Relaxed structures from a DFT study of MoN(PF3)3 adsorbed on Mo/N-terminated β-Mo2N(001)

They can include metastable forms and reference structures, such as a clean host or a free molecule. Learned potentials proposed many of the starting structures, and made any amorphous part.

A slab (F9Mo109N55P3), relaxed in rev-vdW-DF2 with the first 108 atoms held:
176
Lattice="12.7318 0 0 0 12.7318 0 0 0 27.5" pbc="T T F"
Mo 2.132 0 6
Mo 6.376 0 6
Mo 10.62 0 6
Mo 2.132 4.244 6
Mo 6.376 4.244 6
Mo 10.62 4.244 6
Mo 2.132 8.488 6
Mo 6.376 8.488 6
Mo 10.62 8.488 6
N 0.01 0 6.094
N 4.254 0 6.094
N 8.498 0 6.094
N 0.01 4.244 6.094
N 4.254 4.244 6.094
N 8.498 4.244 6.094
N 0.01 8.488 6.094
N 4.254 8.488 6.094
N 8.498 8.488 6.094
Mo 0.01 2.122 6.189
Mo 4.254 2.122 6.189
Mo 8.498 2.122 6.189
Mo 0.01 6.366 6.189
Mo 4.254 6.366 6.189
Mo 8.498 6.366 6.189
Mo 0.01 10.61 6.189
Mo 4.254 10.61 6.189
Mo 8.498 10.61 6.189
Mo 2.132 2.122 7.997
Mo 6.376 2.122 7.997
Mo 10.62 2.122 7.997
Mo 2.132 6.366 7.997
Mo 6.376 6.366 7.997
Mo 10.62 6.366 7.997
Mo 2.132 10.61 7.997
Mo 6.376 10.61 7.997
Mo 10.62 10.61 7.997
N 2.132 0 8.091
N 6.376 0 8.091
N 10.62 0 8.091
N 2.132 4.244 8.091
N 6.376 4.244 8.091
N 10.62 4.244 8.091
N 2.132 8.488 8.091
N 6.376 8.488 8.091
N 10.62 8.488 8.091
Mo 0.01 0 8.185
Mo 4.254 0 8.185
Mo 8.498 0 8.185
Mo 0.01 4.244 8.185
Mo 4.254 4.244 8.185
Mo 8.498 4.244 8.185
Mo 0.01 8.488 8.185
Mo 4.254 8.488 8.185
Mo 8.498 8.488 8.185
Mo 0.01 2.122 9.993
Mo 4.254 2.122 9.993
Mo 8.498 2.122 9.993
Mo 0.01 6.366 9.993
Mo 4.254 6.366 9.993
Mo 8.498 6.366 9.993
Mo 0.01 10.61 9.993
Mo 4.254 10.61 9.993
Mo 8.498 10.61 9.993
N 2.132 2.122 10.088
N 6.376 2.122 10.088
N 10.62 2.122 10.088
N 2.132 6.366 10.088
N 6.376 6.366 10.088
N 10.62 6.366 10.088
N 2.132 10.61 10.088
N 6.376 10.61 10.088
N 10.62 10.61 10.088
Mo 2.132 0 10.182
Mo 6.376 0 10.182
Mo 10.62 0 10.182
Mo 2.132 4.244 10.182
Mo 6.376 4.244 10.182
Mo 10.62 4.244 10.182
Mo 2.132 8.488 10.182
Mo 6.376 8.488 10.182
Mo 10.62 8.488 10.182
Mo 0.01 0 11.99
Mo 4.254 0 11.99
Mo 8.498 0 11.99
Mo 0.01 4.244 11.99
Mo 4.254 4.244 11.99
Mo 8.498 4.244 11.99
Mo 0.01 8.488 11.99
Mo 4.254 8.488 11.99
Mo 8.498 8.488 11.99
N 0.01 2.122 12.084
N 4.254 2.122 12.084
N 8.498 2.122 12.084
N 0.01 6.366 12.084
N 4.254 6.366 12.084
N 8.498 6.366 12.084
N 0.01 10.61 12.084
N 4.254 10.61 12.084
N 8.498 10.61 12.084
Mo 2.132 2.122 12.178
Mo 6.376 2.122 12.178
Mo 10.62 2.122 12.178
Mo 2.132 6.366 12.178
Mo 6.376 6.366 12.178
Mo 10.62 6.366 12.178
Mo 2.132 10.61 12.178
Mo 6.376 10.61 12.178
Mo 10.62 10.61 12.178
Mo 2.144 4.248 13.906
N 4.255 4.245 14.046
N 0.007 8.491 14.048
N 4.256 12.722 14.04
N 8.495 0.01 14.067
N 0.032 4.245 14.117
N 8.503 4.245 14.067
Mo 2.131 8.504 14.127
N 4.251 8.487 14.055
Mo 6.373 8.481 14.148
N 8.495 8.492 14.061
Mo 10.616 8.474 14.15
N 0.01 12.723 14.05
Mo 2.136 12.655 14.106
Mo 6.363 0.009 14.164
Mo 10.619 0.015 14.159
Mo 4.286 2.128 14.249
Mo 6.368 4.232 14.159
Mo 10.641 4.219 14.168
Mo 4.311 6.367 14.238
Mo 12.722 6.376 14.245
Mo 8.509 2.128 14.271
Mo 12.716 2.137 14.257
Mo 8.498 6.381 14.265
Mo 0.038 10.603 14.266
Mo 4.231 10.616 14.276
Mo 8.476 10.623 14.259
Mo 2.119 2.068 15.893
N 2.221 4.14 15.929
Mo 0.002 0.009 16.038
Mo 6.363 2.134 15.991
Mo 10.61 2.109 15.981
Mo 6.38 6.383 15.975
Mo 10.598 6.393 15.96
Mo 0.014 8.505 16.043
Mo 2.129 10.578 15.991
Mo 6.376 10.616 15.971
Mo 10.604 10.61 15.954
Mo 4.214 0.059 16.068
Mo 4.377 4.32 16.059
Mo 8.527 4.269 16.054
Mo 2.009 6.34 16.143
Mo 4.26 8.484 16.051
Mo 8.493 8.555 16.058
Mo 8.511 12.71 16.063
Mo 12.646 4.36 16.179
N 6.367 0.005 16.303
N 6.464 4.272 16.345
N 2.141 8.466 16.306
N 6.377 8.491 16.325
N 10.626 8.492 16.318
N 2.103 12.661 16.256
N 10.622 12.73 16.334
N 10.592 4.243 16.362
N 0.821 5.585 17.489
Mo 2.26 4.039 17.987
F 3.912 0.765 18.275
F 5.47 2.514 18.429
P 3.822 2.443 18.625
F 0.395 1.464 19.259
P 0.757 3.007 19.455
F 11.997 3.548 19.521
P 3.298 5.449 19.533
F 4.879 5.627 19.512
F 2.926 6.993 19.504
F 3.959 2.115 20.183
F 1.008 2.914 21.014
F 3.176 5.245 21.099

A slab (F9Mo109N55P3), relaxed in rev-vdW-DF2 with the first 108 atoms held:
176
Lattice="12.7318 0 0 0 12.7318 0 0 0 27.5" pbc="T T F"
Mo 2.132 0 6
Mo 6.376 0 6
Mo 10.62 0 6
Mo 2.132 4.244 6
Mo 6.376 4.244 6
Mo 10.62 4.244 6
Mo 2.132 8.488 6
Mo 6.376 8.488 6
Mo 10.62 8.488 6
N 0.01 0 6.094
N 4.254 0 6.094
N 8.498 0 6.094
N 0.01 4.244 6.094
N 4.254 4.244 6.094
N 8.498 4.244 6.094
N 0.01 8.488 6.094
N 4.254 8.488 6.094
N 8.498 8.488 6.094
Mo 0.01 2.122 6.189
Mo 4.254 2.122 6.189
Mo 8.498 2.122 6.189
Mo 0.01 6.366 6.189
Mo 4.254 6.366 6.189
Mo 8.498 6.366 6.189
Mo 0.01 10.61 6.189
Mo 4.254 10.61 6.189
Mo 8.498 10.61 6.189
Mo 2.132 2.122 7.997
Mo 6.376 2.122 7.997
Mo 10.62 2.122 7.997
Mo 2.132 6.366 7.997
Mo 6.376 6.366 7.997
Mo 10.62 6.366 7.997
Mo 2.132 10.61 7.997
Mo 6.376 10.61 7.997
Mo 10.62 10.61 7.997
N 2.132 0 8.091
N 6.376 0 8.091
N 10.62 0 8.091
N 2.132 4.244 8.091
N 6.376 4.244 8.091
N 10.62 4.244 8.091
N 2.132 8.488 8.091
N 6.376 8.488 8.091
N 10.62 8.488 8.091
Mo 0.01 0 8.185
Mo 4.254 0 8.185
Mo 8.498 0 8.185
Mo 0.01 4.244 8.185
Mo 4.254 4.244 8.185
Mo 8.498 4.244 8.185
Mo 0.01 8.488 8.185
Mo 4.254 8.488 8.185
Mo 8.498 8.488 8.185
Mo 0.01 2.122 9.993
Mo 4.254 2.122 9.993
Mo 8.498 2.122 9.993
Mo 0.01 6.366 9.993
Mo 4.254 6.366 9.993
Mo 8.498 6.366 9.993
Mo 0.01 10.61 9.993
Mo 4.254 10.61 9.993
Mo 8.498 10.61 9.993
N 2.132 2.122 10.088
N 6.376 2.122 10.088
N 10.62 2.122 10.088
N 2.132 6.366 10.088
N 6.376 6.366 10.088
N 10.62 6.366 10.088
N 2.132 10.61 10.088
N 6.376 10.61 10.088
N 10.62 10.61 10.088
Mo 2.132 0 10.182
Mo 6.376 0 10.182
Mo 10.62 0 10.182
Mo 2.132 4.244 10.182
Mo 6.376 4.244 10.182
Mo 10.62 4.244 10.182
Mo 2.132 8.488 10.182
Mo 6.376 8.488 10.182
Mo 10.62 8.488 10.182
Mo 0.01 0 11.99
Mo 4.254 0 11.99
Mo 8.498 0 11.99
Mo 0.01 4.244 11.99
Mo 4.254 4.244 11.99
Mo 8.498 4.244 11.99
Mo 0.01 8.488 11.99
Mo 4.254 8.488 11.99
Mo 8.498 8.488 11.99
N 0.01 2.122 12.084
N 4.254 2.122 12.084
N 8.498 2.122 12.084
N 0.01 6.366 12.084
N 4.254 6.366 12.084
N 8.498 6.366 12.084
N 0.01 10.61 12.084
N 4.254 10.61 12.084
N 8.498 10.61 12.084
Mo 2.132 2.122 12.178
Mo 6.376 2.122 12.178
Mo 10.62 2.122 12.178
Mo 2.132 6.366 12.178
Mo 6.376 6.366 12.178
Mo 10.62 6.366 12.178
Mo 2.132 10.61 12.178
Mo 6.376 10.61 12.178
Mo 10.62 10.61 12.178
N 4.255 0.004 14.046
N 8.503 4.248 14.048
N 8.504 8.484 14.025
Mo 6.377 8.564 14.042
Mo 6.385 -0.001 14.138
N 8.503 0 14.051
Mo 10.623 0.001 14.141
N 0.018 4.242 14.071
N 4.265 4.236 14.092
Mo 6.377 4.186 14.105
N 0.013 8.477 14.069
N 4.252 8.505 14.078
N 0.013 12.727 14.062
Mo 2.125 0.006 14.153
Mo 2.154 4.231 14.187
Mo 10.616 4.268 14.167
Mo 4.155 6.354 14.153
Mo 8.651 6.366 14.225
Mo 2.15 8.491 14.181
Mo 10.618 8.454 14.166
Mo 0.029 2.115 14.267
Mo 4.255 2.115 14.264
Mo 8.467 2.131 14.27
Mo 12.727 6.361 14.281
Mo 0.035 10.607 14.267
Mo 4.261 10.601 14.254
Mo 8.475 10.597 14.266
Mo 6.34 6.405 15.806
Mo 2.161 2.13 15.987
Mo 6.369 2.092 15.988
Mo 10.618 2.112 15.958
Mo 2.109 6.36 15.983
Mo 10.609 6.357 16.016
Mo 2.158 10.586 15.979
Mo 6.367 10.596 15.954
Mo 10.636 10.623 15.958
Mo 4.246 12.71 16.031
Mo 8.496 12.71 16.039
Mo 0.008 4.199 16.064
Mo 8.528 4.264 16.074
Mo 4.201 4.492 16.132
Mo 4.239 8.218 16.096
Mo 0.022 8.53 16.065
Mo 8.529 8.476 16.062
Mo 0.033 12.721 16.061
N 6.393 4.193 16.243
N 6.409 8.543 16.167
N 10.622 0 16.303
N 10.644 4.226 16.337
N 10.648 8.495 16.311
N 2.146 12.726 16.323
N 6.37 12.705 16.287
N 2.095 4.238 16.37
N 2.121 8.478 16.356
N 4.792 6.302 17.106
Mo 6.408 5.224 18.193
F 8.364 8.068 18.288
F 6.591 1.916 18.367
F 9.791 6.185 18.399
P 8.18 6.427 18.805
P 7.037 3.299 19.227
F 8.521 2.783 19.493
P 5.226 5.979 20.046
F 4.914 7.532 20.149
F 3.728 5.494 20.254
F 8.572 6.816 20.297
F 6.446 2.768 20.599
F 5.732 5.766 21.525

A slab (F9Mo109N55P3), relaxed in rev-vdW-DF2 with the first 108 atoms held:
176
Lattice="12.7318 0 0 0 12.7318 0 0 0 27.5" pbc="T T F"
Mo 2.132 0 6
Mo 6.376 0 6
Mo 10.62 0 6
Mo 2.132 4.244 6
Mo 6.376 4.244 6
Mo 10.62 4.244 6
Mo 2.132 8.488 6
Mo 6.376 8.488 6
Mo 10.62 8.488 6
N 0.01 0 6.094
N 4.254 0 6.094
N 8.498 0 6.094
N 0.01 4.244 6.094
N 4.254 4.244 6.094
N 8.498 4.244 6.094
N 0.01 8.488 6.094
N 4.254 8.488 6.094
N 8.498 8.488 6.094
Mo 0.01 2.122 6.189
Mo 4.254 2.122 6.189
Mo 8.498 2.122 6.189
Mo 0.01 6.366 6.189
Mo 4.254 6.366 6.189
Mo 8.498 6.366 6.189
Mo 0.01 10.61 6.189
Mo 4.254 10.61 6.189
Mo 8.498 10.61 6.189
Mo 2.132 2.122 7.997
Mo 6.376 2.122 7.997
Mo 10.62 2.122 7.997
Mo 2.132 6.366 7.997
Mo 6.376 6.366 7.997
Mo 10.62 6.366 7.997
Mo 2.132 10.61 7.997
Mo 6.376 10.61 7.997
Mo 10.62 10.61 7.997
N 2.132 0 8.091
N 6.376 0 8.091
N 10.62 0 8.091
N 2.132 4.244 8.091
N 6.376 4.244 8.091
N 10.62 4.244 8.091
N 2.132 8.488 8.091
N 6.376 8.488 8.091
N 10.62 8.488 8.091
Mo 0.01 0 8.185
Mo 4.254 0 8.185
Mo 8.498 0 8.185
Mo 0.01 4.244 8.185
Mo 4.254 4.244 8.185
Mo 8.498 4.244 8.185
Mo 0.01 8.488 8.185
Mo 4.254 8.488 8.185
Mo 8.498 8.488 8.185
Mo 0.01 2.122 9.993
Mo 4.254 2.122 9.993
Mo 8.498 2.122 9.993
Mo 0.01 6.366 9.993
Mo 4.254 6.366 9.993
Mo 8.498 6.366 9.993
Mo 0.01 10.61 9.993
Mo 4.254 10.61 9.993
Mo 8.498 10.61 9.993
N 2.132 2.122 10.088
N 6.376 2.122 10.088
N 10.62 2.122 10.088
N 2.132 6.366 10.088
N 6.376 6.366 10.088
N 10.62 6.366 10.088
N 2.132 10.61 10.088
N 6.376 10.61 10.088
N 10.62 10.61 10.088
Mo 2.132 0 10.182
Mo 6.376 0 10.182
Mo 10.62 0 10.182
Mo 2.132 4.244 10.182
Mo 6.376 4.244 10.182
Mo 10.62 4.244 10.182
Mo 2.132 8.488 10.182
Mo 6.376 8.488 10.182
Mo 10.62 8.488 10.182
Mo 0.01 0 11.99
Mo 4.254 0 11.99
Mo 8.498 0 11.99
Mo 0.01 4.244 11.99
Mo 4.254 4.244 11.99
Mo 8.498 4.244 11.99
Mo 0.01 8.488 11.99
Mo 4.254 8.488 11.99
Mo 8.498 8.488 11.99
N 0.01 2.122 12.084
N 4.254 2.122 12.084
N 8.498 2.122 12.084
N 0.01 6.366 12.084
N 4.254 6.366 12.084
N 8.498 6.366 12.084
N 0.01 10.61 12.084
N 4.254 10.61 12.084
N 8.498 10.61 12.084
Mo 2.132 2.122 12.178
Mo 6.376 2.122 12.178
Mo 10.62 2.122 12.178
Mo 2.132 6.366 12.178
Mo 6.376 6.366 12.178
Mo 10.62 6.366 12.178
Mo 2.132 10.61 12.178
Mo 6.376 10.61 12.178
Mo 10.62 10.61 12.178
Mo 2.123 8.495 13.922
N 0.006 4.231 14.042
N 4.253 4.23 14.04
Mo 2.134 0.012 14.133
N 4.255 0.007 14.051
N 8.501 0.006 14.06
Mo 2.13 4.163 14.078
N 8.497 4.253 14.071
N 0.004 8.49 14.052
N 4.23 8.49 14.109
N 8.493 8.491 14.067
N 0.012 12.728 14.057
Mo 6.378 12.723 14.149
Mo 10.622 12.719 14.149
Mo 10.632 4.25 14.167
Mo 6.362 4.257 14.167
Mo 12.705 6.375 14.241
Mo 6.36 8.463 14.157
Mo 10.634 8.482 14.167
Mo 4.279 10.624 14.239
Mo 12.68 10.607 14.244
Mo 0.038 2.126 14.277
Mo 4.221 2.125 14.278
Mo 8.508 2.138 14.258
Mo 4.279 6.381 14.255
Mo 8.482 6.372 14.268
Mo 8.499 10.628 14.262
Mo 2.127 6.311 15.851
Mo 4.244 0.018 16.045
Mo 2.117 2.096 15.988
Mo 6.388 2.125 15.959
Mo 10.617 2.122 15.966
Mo 6.398 6.36 15.973
Mo 10.597 6.379 15.968
N 2.028 8.382 15.953
Mo 10.62 10.622 15.978
Mo 6.401 10.652 15.952
Mo 8.506 0.073 16.058
Mo 8.498 4.22 16.065
Mo 0.006 4.316 16.062
Mo 4.25 4.304 16.059
Mo 8.492 8.52 16.052
Mo 12.634 8.542 16.073
Mo 0.008 12.723 16.054
N 2.13 4.179 16.212
Mo 4.397 8.62 16.157
Mo 2.244 10.561 16.168
N 6.37 0.01 16.318
N 10.621 0 16.323
N 6.376 4.246 16.324
N 10.615 4.253 16.322
N 6.434 8.499 16.344
N 2.124 12.706 16.311
N 10.547 8.508 16.365
N 3.494 9.83 17.464
Mo 2.202 8.142 18.014
F 0.291 5.123 18.285
F 3.965 5.068 18.302
F 11.639 6.995 18.726
P 0.51 6.741 18.762
P 3.702 6.648 18.854
F 5.287 6.943 18.895
F 1.462 10.751 20.039
P 2.171 9.334 20.051
F 0.507 6.304 20.293
F 3.603 6.12 20.35
F 3.55 9.827 20.648
F 1.547 8.78 21.388

A slab (F9Mo109N55P3), relaxed in rev-vdW-DF2 with the first 108 atoms held:
176
Lattice="12.7318 0 0 0 12.7318 0 0 0 27.5" pbc="T T F"
Mo 2.132 0 6
Mo 6.376 0 6
Mo 10.62 0 6
Mo 2.132 4.244 6
Mo 6.376 4.244 6
Mo 10.62 4.244 6
Mo 2.132 8.488 6
Mo 6.376 8.488 6
Mo 10.62 8.488 6
N 0.01 0 6.094
N 4.254 0 6.094
N 8.498 0 6.094
N 0.01 4.244 6.094
N 4.254 4.244 6.094
N 8.498 4.244 6.094
N 0.01 8.488 6.094
N 4.254 8.488 6.094
N 8.498 8.488 6.094
Mo 0.01 2.122 6.189
Mo 4.254 2.122 6.189
Mo 8.498 2.122 6.189
Mo 0.01 6.366 6.189
Mo 4.254 6.366 6.189
Mo 8.498 6.366 6.189
Mo 0.01 10.61 6.189
Mo 4.254 10.61 6.189
Mo 8.498 10.61 6.189
Mo 2.132 2.122 7.997
Mo 6.376 2.122 7.997
Mo 10.62 2.122 7.997
Mo 2.132 6.366 7.997
Mo 6.376 6.366 7.997
Mo 10.62 6.366 7.997
Mo 2.132 10.61 7.997
Mo 6.376 10.61 7.997
Mo 10.62 10.61 7.997
N 2.132 0 8.091
N 6.376 0 8.091
N 10.62 0 8.091
N 2.132 4.244 8.091
N 6.376 4.244 8.091
N 10.62 4.244 8.091
N 2.132 8.488 8.091
N 6.376 8.488 8.091
N 10.62 8.488 8.091
Mo 0.01 0 8.185
Mo 4.254 0 8.185
Mo 8.498 0 8.185
Mo 0.01 4.244 8.185
Mo 4.254 4.244 8.185
Mo 8.498 4.244 8.185
Mo 0.01 8.488 8.185
Mo 4.254 8.488 8.185
Mo 8.498 8.488 8.185
Mo 0.01 2.122 9.993
Mo 4.254 2.122 9.993
Mo 8.498 2.122 9.993
Mo 0.01 6.366 9.993
Mo 4.254 6.366 9.993
Mo 8.498 6.366 9.993
Mo 0.01 10.61 9.993
Mo 4.254 10.61 9.993
Mo 8.498 10.61 9.993
N 2.132 2.122 10.088
N 6.376 2.122 10.088
N 10.62 2.122 10.088
N 2.132 6.366 10.088
N 6.376 6.366 10.088
N 10.62 6.366 10.088
N 2.132 10.61 10.088
N 6.376 10.61 10.088
N 10.62 10.61 10.088
Mo 2.132 0 10.182
Mo 6.376 0 10.182
Mo 10.62 0 10.182
Mo 2.132 4.244 10.182
Mo 6.376 4.244 10.182
Mo 10.62 4.244 10.182
Mo 2.132 8.488 10.182
Mo 6.376 8.488 10.182
Mo 10.62 8.488 10.182
Mo 0.01 0 11.99
Mo 4.254 0 11.99
Mo 8.498 0 11.99
Mo 0.01 4.244 11.99
Mo 4.254 4.244 11.99
Mo 8.498 4.244 11.99
Mo 0.01 8.488 11.99
Mo 4.254 8.488 11.99
Mo 8.498 8.488 11.99
N 0.01 2.122 12.084
N 4.254 2.122 12.084
N 8.498 2.122 12.084
N 0.01 6.366 12.084
N 4.254 6.366 12.084
N 8.498 6.366 12.084
N 0.01 10.61 12.084
N 4.254 10.61 12.084
N 8.498 10.61 12.084
Mo 2.132 2.122 12.178
Mo 6.376 2.122 12.178
Mo 10.62 2.122 12.178
Mo 2.132 6.366 12.178
Mo 6.376 6.366 12.178
Mo 10.62 6.366 12.178
Mo 2.132 10.61 12.178
Mo 6.376 10.61 12.178
Mo 10.62 10.61 12.178
Mo 6.367 12.727 13.937
N 4.251 4.255 14.043
N 8.499 8.481 14.047
N 0.01 4.238 14.064
Mo 6.369 4.322 14.112
N 8.496 4.25 14.05
N 0.012 8.485 14.062
N 4.255 8.489 14.055
Mo 6.376 8.466 14.123
Mo 10.622 8.501 14.149
N 0.002 12.73 14.067
N 4.25 12.728 14.052
N 8.478 12.726 14.102
Mo 2.142 0.005 14.16
Mo 10.6 0.023 14.163
Mo 2.145 4.249 14.152
Mo 10.619 4.232 14.157
Mo 2.135 8.5 14.152
Mo 4.183 10.612 14.241
Mo 8.518 10.593 14.235
Mo 4.22 2.115 14.25
Mo 8.528 2.108 14.257
Mo 12.729 2.117 14.267
Mo 0.029 6.354 14.258
Mo 4.275 6.359 14.279
Mo 8.465 6.371 14.267
Mo 0.011 10.596 14.265
Mo 6.394 2.168 15.916
N 6.294 0.109 15.965
Mo 2.107 2.118 15.958
Mo 10.62 2.133 15.979
Mo 8.506 4.233 16.039
Mo 2.127 6.363 15.969
Mo 6.373 6.391 15.995
Mo 10.631 6.365 15.953
Mo 8.5 8.471 16.043
Mo 2.122 10.603 15.977
Mo 10.646 10.581 15.955
Mo 4.278 4.162 16.072
Mo 0 4.261 16.061
Mo 0.02 8.422 16.06
Mo 4.242 8.49 16.053
Mo 6.516 10.626 16.144
Mo 8.616 12.608 16.149
Mo 4.142 12.665 16.073
Mo 12.728 12.714 16.055
N 2.137 4.239 16.299
N 10.618 4.245 16.329
N 6.397 4.309 16.256
N 2.131 8.494 16.329
N 6.365 8.506 16.301
N 10.618 8.481 16.316
N 10.666 0 16.356
N 2.06 12.729 16.359
N 7.728 11.317 17.464
Mo 6.35 0.192 18.019
F 4.463 3.372 18.239
P 5.655 2.252 18.82
F 6.692 3.419 19.167
F 4.615 10.265 19.202
F 3.17 12.166 19.182
P 4.734 11.858 19.28
F 9.321 0.505 19.612
P 7.808 0.105 19.871
F 4.927 2.295 20.243
F 8.099 11.441 20.549
F 4.782 11.94 20.87
F 7.584 0.941 21.189
